Computed properties of BaSr2Au3In9 (Fmm2)

This crystal was modelled from BaAuIn3 (I4mm; itself a constructed crystal) by replacing 66.7% of the Ba by Sr in an ordered pattern.

How was it computed?
Our DFT code relaxed the cell in r2SCAN, with our DFT code's soft PAW datasets, plane waves to 500 eV, Gaussian smearing of 0.1 eV. A copy was also relaxed with PBEsol (our DFT code) and the machine-learned potential PET-OMAD-S.

Computing times, on virtual CPUs of a shared Intel Xeon server
Method | k-points | One run
r2SCAN (our DFT code) | 5×5×5 | 3.4 min on 6 CPUs
r2SCAN (VASP) | 5×5×5 | not given
PBEsol (our DFT code) | 5×5×5 | 3.3 min on 6 CPUs
HSE06 (our DFT code) | 5×5×5 | 5.9 min on 12 CPUs
PET-OMAD-S | n/a | under 1 s on 1 CPU
One run is the wall time to compute the 15-atom cell from scratch, at fixed geometry with those k-points, plus any analysis of its bands, orbitals and charges, which differs between methods.

The density of states is a broadened average over interpolated bands, and can be 20% or more from the value at the Fermi level itself.

Where are the atoms?
data_BaSr2Au3In9
_symmetry_space_group_name_H-M 'Fmm2'
_symmetry_Int_Tables_number 42
_cell_length_a 6.601
_cell_length_b 19.773
_cell_length_c 12.359
_cell_angle_alpha 90
_cell_angle_beta 90
_cell_angle_gamma 90
loop_
_atom_site_label
_atom_site_fract_x
_atom_site_fract_y
_atom_site_fract_z
In1 0 0 0.9382
In2 0 0.1686 0.4372
In3 0.2503 0.0847 0.0886
In4 0.25 0.25 0.0894
Sr1 0 0.3331 0.324
Ba1 0 0 0.3288
Au1 0 0.1679 0.2187
Au2 0 0 0.7168

What does the calculation predict?
Property | Method and value
Formation energy (eV/atom) | r2SCAN gives −0.576, PBEsol gives −0.490, PET-OMAD-S gives −0.485
Volume per atom (Å³) | r2SCAN gives 26.88, PBEsol gives 26.15, PET-OMAD-S gives 26.15
Bulk modulus (GPa) | PET-OMAD-S gives 51
Density of states within 0.4 eV of E_F (states/eV per atom) | r2SCAN gives 0.38, PBEsol gives 0.40

It has no band gap in r2SCAN. It has none in HSE06 either.

What is known of its stability?
At 0 K, PET-OMAD-S finds no imaginary vibration in a supercell of 60 atoms.